Tetragonal Y3InP3N from first principles

This crystal was derived from Y3InN4 (Pm-3m; itself a randomly generated crystal) by replacing 75% of the N by P in an ordered pattern.

We optimised the atoms and lattice with plane-wave r2SCAN in VASP, keeping the symmetry. For comparison we relaxed it with PBEsol (GPAW) and the machine-learned potential SevenNet-0.

Computing times, on virtual CPUs of a shared Intel Xeon server
Method | k-points | One run
r2SCAN (VASP) | 7×7×7 | not given
r2SCAN (GPAW) | 7×7×7 | 4.6 min on 8 CPUs
PBEsol (GPAW) | 7×7×7 | 3.4 min on 4 CPUs
SCAN (VASP) | 7×7×7 | not given
HSEsol (VASP) | 4×4×4 | not given
SevenNet-0 | n/a | under 1 s on 1 CPU
One run is the wall time to compute the 8-atom cell from scratch, at fixed geometry with those k-points, plus any analysis of its bands, orbitals and charges, which differs between methods.

A machine-learned potential finds that this structure, once disturbed, distorts and gains at least 149 meV per atom. The formation energy's elemental references include orthorhombic P. The density of states is a broadened average over interpolated bands, and can be 20% or more from the value at the Fermi level itself.

Property | r2SCAN | PBEsol | SevenNet-0
Formation energy (eV/atom) | −1.164 | −1.012 | −1.036
Volume per atom (Å³) | 20.83 | 20.11 | 21.26
Bulk modulus (GPa) | n/a | n/a | 91
Density of states within 0.4 eV of E_F (states/eV per atom) | 0.18 | 0.23 | n/a

It has no band gap in r2SCAN, and the states at the Fermi level are mainly N p and P p.

At 0 K, SevenNet-0 finds it unstable, with imaginary vibration at the zone centre (down to 208i cm⁻¹).

The crystal is tetragonal (P4/mmm). Its primitive cell in fractional coordinates:
a, b, c = 5.46, 5.589, 5.46 Å; α, β, γ = 90°, 90°, 90°
P 0 0.5 0.5
P 0.5 0.5 0
P 0 0 0
N 0.5 0 0.5
Y 0.5 0 0
Y 0 0.5 0
Y 0 0 0.5
In 0.5 0.5 0.5